Relaxed point defects in Al9Ta7Ru16 (Fm-3m)

Each is one defect in a periodic cell, named by the atoms that it adds and removes. Nearby atoms may have rearranged, and its site needn't be the most stable one. Unless it was free, the lattice is the bulk crystal's, which may come from another functional.

One Ta vacancy (Al18Ru32Ta13, net moment 1.8 μB), relaxed in r2SCAN:
63
Lattice="-6.1272 -6.1272 0 6.1272 -6.1272 0 0 0 12.2544" pbc="T T T"
Al 0.018 -9.185 0.037
Ta 3.025 -9.158 0.037
Ta 0.038 -6.176 0.047
Al -3.076 -6.123 0.001
Al 3.061 -6.145 0.011
Ru 1.501 -10.722 1.54
Ru -1.519 -7.677 1.548
Ru -4.598 -7.643 1.516
Ru -1.53 -4.6 1.529
Ru 1.524 -4.6 1.526
Ru 4.599 -4.606 1.523
Ru -1.521 -1.521 1.514
Al 3.021 -9.17 3.037
Ru 0.065 -9.129 2.988
Ta 3.03 -6.158 3.016
Al 6.123 -6.127 3.045
Al 0.019 -6.164 3.053
Ta -3.061 -6.123 3.065
Ta -0.003 -3.063 3.06
Al 3.064 -3.068 3.06
Ru -1.493 -10.694 4.516
Ru 1.522 -10.718 4.582
Ru -1.514 -7.658 4.577
Ru 1.503 -7.67 4.574
Ru 4.593 -7.65 4.58
Ru -1.52 -4.601 4.593
Ru 1.528 -4.611 4.583
Ru 1.528 -1.528 4.592
Ta -0.001 -12.247 6.11
Ta -3.053 -9.192 6.108
Al -0.005 -9.174 6.117
Ta 3.061 -9.188 6.118
Al -3.038 -6.127 6.12
Al -0.005 -6.118 6.127
Al 3.053 -6.117 6.101
Al 0.004 -3.086 6.125
Ru -1.523 -10.725 7.642
Ru -4.597 -7.656 7.647
Ru -1.52 -7.65 7.648
Ru 1.528 -7.648 7.637
Ru -4.597 -4.599 7.65
Ru 1.532 -4.602 7.646
Ru -1.526 -1.526 7.645
Ru -1.527 -4.598 7.655
Ta 0.003 -9.192 9.184
Ta -3.06 -6.125 9.195
Al -0.003 -6.121 9.168
Ta 3.067 -6.128 9.181
Al -3.059 -3.067 9.191
Ta -0.002 -3.066 9.193
Al 3.062 -3.063 9.186
Al 0.004 -0.006 9.207
Ru 1.527 -10.725 10.744
Ru -1.519 -7.654 10.734
Ru 1.526 -7.659 10.726
Ru 4.59 -7.659 10.739
Ru 1.524 -4.61 10.736
Ru 4.605 -4.605 10.73
Ru 1.529 -1.528 10.737
Ru -1.525 -4.603 10.774
Ta -3.056 -9.195 12.249
Al 6.121 -6.123 12.231
Al -0.003 -3.05 12.248

One Ru vacancy (Al18Ru31Ta14), relaxed in r2SCAN:
63
Lattice="-6.1272 -6.1272 0 6.1272 -6.1272 0 0 0 12.2544" pbc="T T T"
Ta -3.056 -9.183 0
Al 0.007 -9.202 0.011
Al -3.075 -6.121 0.011
Ta 0.008 -6.119 0.002
Ta -3.102 -3.102 0.046
Ru -1.507 -10.732 1.519
Ru -1.524 -7.651 1.53
Ru -4.605 -7.634 1.519
Ru 1.531 -7.649 1.528
Ru -1.522 -4.596 1.528
Ru 1.541 -4.587 1.523
Ru -1.517 -1.517 1.522
Ta 0.045 -9.217 3.032
Al -6.116 -6.116 3.048
Ta -3.09 -6.083 3.032
Al -3.048 -9.175 3.071
Al 0.004 -6.124 3.09
Ta 3.069 -6.124 3.069
Al -3.074 -3.074 3.052
Ta 0.003 -3.058 3.069
Ru -1.517 -10.722 4.591
Ru -1.523 -7.65 4.556
Ru 1.527 -7.654 4.593
Ru -4.595 -7.644 4.591
Ru -4.6 -4.6 4.6
Ru -1.527 -4.6 4.593
Ru 1.529 -4.599 4.595
Ru -1.527 -1.527 4.599
Ta -3.059 -9.186 6.121
Al -0.005 -9.159 6.123
Ta -6.126 -6.126 6.136
Al -3.032 -6.132 6.123
Al -0.001 -6.128 6.12
Al 3.037 -6.124 6.127
Ta -3.066 -3.066 6.128
Al 0.003 -3.09 6.127
Ru -1.525 -7.652 7.651
Ru 1.522 -7.658 7.653
Ru -4.604 -4.604 7.667
Ru -1.53 -4.605 7.653
Ru 1.529 -4.598 7.653
Ru 4.599 -4.601 7.657
Ru -1.532 -1.532 7.654
Ru 1.526 -1.528 7.657
Ta -0.002 -9.191 9.192
Ta -3.064 -6.129 9.192
Al 0.001 -6.126 9.166
Ta 3.058 -6.132 9.19
Al -3.066 -3.066 9.197
Ta -0.005 -3.07 9.19
Al 3.063 -3.064 9.192
Al -0.02 -0.02 9.213
Ru -1.527 -7.654 10.73
Ru 1.525 -7.665 10.735
Ru -1.538 -4.603 10.735
Ru 1.529 -4.598 10.73
Ru 4.611 -4.61 10.745
Ru -1.561 -1.561 10.745
Ru 1.517 -1.516 10.745
Ru -4.614 -4.614 10.754
Al 3.081 -6.14 12.242
Al -0.013 -3.046 12.242
Al -0.038 -0.038 12.225

One Al vacancy (Al17Ru32Ta14, net moment 1.6 μB), relaxed in r2SCAN:
63
Lattice="-6.1272 -6.1272 0 6.1272 -6.1272 0 0 0 12.2544" pbc="T T T"
Ta -3.06 -9.187 0
Al 0.03 -9.245 0.037
Al -3.118 -6.097 0.037
Ta -0.002 -6.129 0.006
Al 3.069 -6.132 0.005
Al -0.005 -3.059 0.005
Ru -6.061 -6.061 0.082
Ta -3.104 -3.104 0.058
Ru -1.534 -7.661 1.526
Ru 1.526 -7.656 1.532
Ru -1.528 -4.601 1.532
Ru 1.538 -4.59 1.535
Ru 4.602 -4.619 1.513
Ru -1.541 -1.541 1.538
Ru 1.508 -1.525 1.513
Ta 0.039 -9.221 3.036
Al -6.096 -6.096 3.01
Ta -3.094 -6.088 3.036
Al -3.059 -9.186 3.075
Al -0.003 -6.13 3.084
Ta 3.054 -6.131 3.083
Al -3.093 -3.093 3.059
Ta -0.003 -3.073 3.083
Ru -1.522 -10.728 4.59
Ru -1.526 -7.653 4.559
Ru 1.52 -7.657 4.599
Ru -4.601 -7.649 4.59
Ru -4.601 -4.601 4.605
Ru -1.53 -4.607 4.599
Ru 1.522 -4.605 4.608
Ru -1.528 -1.528 4.599
Ta -3.06 -9.187 6.117
Al -0.003 -9.166 6.123
Ta -6.126 -6.126 6.131
Al -3.038 -6.13 6.123
Al -0.003 -6.13 6.122
Al 3.041 -6.126 6.131
Ta -3.063 -3.063 6.131
Al 0.001 -3.086 6.131
Ru -1.522 -7.649 7.645
Ru -1.528 -10.724 7.658
Ru -4.597 -7.655 7.658
Ru 1.527 -7.65 7.658
Ru -4.597 -4.597 7.668
Ru -1.523 -4.6 7.658
Ru 1.526 -4.601 7.657
Ru -1.526 -1.526 7.668
Al -3.062 -9.189 9.179
Ta 0 -9.179 9.184
Ta -3.051 -6.127 9.184
Al 0.002 -6.126 9.175
Ta 3.059 -6.129 9.194
Al -3.056 -3.056 9.201
Ta -0.002 -3.068 9.194
Al -0.004 -0.004 9.209
Ru -1.528 -7.655 10.733
Ru 1.535 -7.664 10.74
Ru -4.615 -4.615 10.74
Ru -1.537 -4.593 10.74
Ru 1.53 -4.597 10.729
Ru 4.598 -4.598 10.73
Ru 1.529 -1.529 10.73
Ru -1.497 -1.497 10.803
